Relaxed crystal structures

Mn9Fe4Ga11 (Cmmm), relaxed in r2SCAN:
{"group": "Cmmm", "cell": {"a": 12.468, "b": 19.78, "c": 2.719}, "sites": [["Mn", "2a", 0, 0, 0], ["Mn", "8p", 0.109, 0.2215, 0], ["Mn", "8p", 0.1139, 0.4113, 0], ["Fe", "8p", 0.1743, 0.0962, 0], ["Ga", "2c", 0.5, 0, 0.5], ["Ga", "4h", 0.2561, 0, 0.5], ["Ga", "4j", 0, 0.1213, 0.5], ["Ga", "4j", 0, 0.3181, 0.5], ["Ga", "8q", 0.2184, 0.316, 0.5]]}

Mn2Fe (I4/mmm), relaxed in r2SCAN:
{"group": "I4/mmm", "cell": {"a": 2.974, "c": 8.809}, "sites": [["Mn", "4e", 0, 0, 0.3323], ["Fe", "2a", 0, 0, 0]]}

Mn3Fe4 (I4/mmm), relaxed in r2SCAN:
{"group": "I4/mmm", "cell": {"a": 2.986, "c": 19.833}, "sites": [["Mn", "2a", 0, 0, 0], ["Mn", "4e", 0, 0, 0.2858], ["Fe", "4e", 0, 0, 0.1381], ["Fe", "4e", 0, 0, 0.4243]]}

MnFe7 (Im-3m), relaxed in r2SCAN:
{"group": "Im-3m", "cell": {"a": 5.788}, "sites": [["Mn", "2a", 0, 0, 0], ["Fe", "6b", 0, 0.5, 0.5], ["Fe", "8c", 0.25, 0.25, 0.25]]}

MnFe7 (Fm-3m), relaxed in r2SCAN:
{"group": "Fm-3m", "cell": {"a": 7.355}, "sites": [["Mn", "4a", 0, 0, 0], ["Fe", "4b", 0.5, 0.5, 0.5], ["Fe", "24d", 0, 0.25, 0.25]]}
